Relaxed crystal structures

Na2CrF4 (P21/c), relaxed in r2SCAN+rVV10:
{"group": "P2_1/c", "cell": {"a": 3.344, "b": 9.258, "c": 5.61, "beta": 92.64}, "sites": [["Cr", "2a", 0, 0, 0], ["Na", "4e", 0.5131, 0.1825, 0.4202], ["F", "4e", 0.5722, 0.0493, 0.758], ["F", "4e", 0.0082, 0.1968, 0.1318]]}

BaCrO3 (P63/mmc), relaxed in r2SCAN+rVV10:
{"group": "P6_3/mmc", "cell": {"a": 5.68, "c": 4.819}, "sites": [["Cr", "2a", 0, 0, 0], ["Ba", "2d", "1/3", "2/3", 0.75], ["O", "6h", 0.1504, 0.3008, 0.25]]}

CsCrOF2 (Cmcm), relaxed in r2SCAN+rVV10:
{"group": "Cmcm", "cell": {"a": 6.027, "b": 11.243, "c": 5.078}, "sites": [["Cr", "4a", 0, 0, 0], ["Cs", "4c", 0, 0.3208, 0.75], ["O", "4c", 0, 0.1262, 0.25], ["F", "8g", 0.215, -0.071, 0.25]]}

BaCrO2F (Cmcm), relaxed in r2SCAN+rVV10:
{"group": "Cmcm", "cell": {"a": 5.869, "b": 9.61, "c": 4.872}, "sites": [["Cr", "4a", 0, 0, 0], ["Ba", "4c", 0, 0.3439, 0.75], ["F", "4c", 0, 0.1639, 0.25], ["O", "8g", 0.2253, -0.0794, 0.25]]}

Na4CrO2F3 (P21/m), relaxed in r2SCAN+rVV10:
{"group": "P2_1/m", "cell": {"a": 7.966, "b": 3.044, "c": 9.454, "beta": 105.64}, "sites": [["Cr", "2e", 0.0539, 0.25, 0.1379], ["O", "2e", 0.1144, 0.25, 0.9501], ["O", "2e", 0.2058, 0.75, 0.2261], ["F", "2e", 0.956, 0.25, 0.3336], ["F", "2e", 0.5484, 0.25, 0.1477], ["F", "2e", 0.3526, 0.25, 0.556], ["Na", "2e", 0.4333, 0.25, 0.3415], ["Na", "2e", 0.3446, 0.75, 0.0465], ["Na", "2e", 0.1547, 0.75, 0.4514], ["Na", "2e", 0.7474, 0.75, 0.2422]]}

Li4CrO2F3 (P21/m), relaxed in r2SCAN+rVV10:
{"group": "P2_1/m", "cell": {"a": 7.032, "b": 2.848, "c": 8.513, "beta": 105.16}, "sites": [["Cr", "2e", 0.0576, 0.25, 0.1516], ["O", "2e", 0.1373, 0.25, 0.9478], ["O", "2e", 0.2388, 0.75, 0.2488], ["F", "2e", 0.9487, 0.25, 0.3507], ["F", "2e", 0.5515, 0.25, 0.1482], ["F", "2e", 0.3508, 0.25, 0.5568], ["Li", "2e", 0.4416, 0.25, 0.3466], ["Li", "2e", 0.3541, 0.75, 0.0526], ["Li", "2e", 0.1688, 0.75, 0.4594], ["Li", "2e", 0.7327, 0.75, 0.2416]]}

Li7Cr2O2F9 (C2/m), relaxed in r2SCAN+rVV10:
{"group": "C2/m", "cell": {"a": 18.864, "b": 2.863, "c": 7.235, "beta": 104}, "sites": [["Cr", "4i", 0.8177, 0, 0.0539], ["O", "4i", 0.7304, 0, 0.841], ["F", "4i", 0.3591, 0, 0.9264], ["F", "4i", 0.9022, 0, 0.2656], ["F", "2a", 0, 0, 0], ["F", "4i", 0.8132, 0, 0.5324], ["F", "4i", 0.458, 0, 0.6137], ["Li", "2c", 0, 0, 0.5], ["Li", "4i", 0.277, 0, 0.6618], ["Li", "4i", 0.4859, 0, 0.1518], ["Li", "4i", 0.3698, 0, 0.4552]]}

Na4CrO2F3 (C2/m), relaxed in r2SCAN+rVV10:
{"group": "C2/m", "cell": {"a": 16.89, "b": 3.043, "c": 8.974, "beta": 106.51}, "sites": [["Cr", "4i", 0.2984, 0, 0.1344], ["O", "4i", 0.2866, 0, 0.9108], ["O", "4i", 0.8766, 0, 0.1851], ["F", "4i", 0.2958, 0, 0.3778], ["F", "2b", 0, 0.5, 0], ["F", "2d", 0, 0.5, 0.5], ["F", "4i", 0.9021, 0, 0.6971], ["Na", "4i", 0.4901, 0, 0.2439], ["Na", "4i", 0.8985, 0, 0.9467], ["Na", "4i", 0.8999, 0, 0.447], ["Na", "4i", 0.6966, 0, 0.3424]]}

Cs2CrOF3 (P21/m), relaxed in r2SCAN+rVV10:
{"group": "P2_1/m", "cell": {"a": 9.386, "b": 4.006, "c": 7.161, "beta": 74.32}, "sites": [["Cr", "2e", 0.1048, 0.25, 0.0134], ["O", "2e", 0.9072, 0.25, 0.986], ["F", "2e", 0.3127, 0.25, 0.0634], ["F", "2e", 0.0368, 0.25, 0.2904], ["F", "2e", 0.2185, 0.25, 0.7324], ["Cs", "2e", 0.2027, 0.75, 0.3988], ["Cs", "2e", 0.4141, 0.75, 0.7861]]}

CaCrF5 (C2/c), relaxed in r2SCAN+rVV10:
{"group": "C2/c", "cell": {"a": 8.935, "b": 6.426, "c": 7.496, "beta": 114.93}, "sites": [["Cr", "4a", 0, 0, 0], ["Ca", "4e", 0, 0.5456, 0.25], ["F", "4e", 0, 0.9237, 0.25], ["F", "8f", 0.015, 0.7065, 0.9715], ["F", "8f", 0.7702, 0.9745, 0.8803]]}
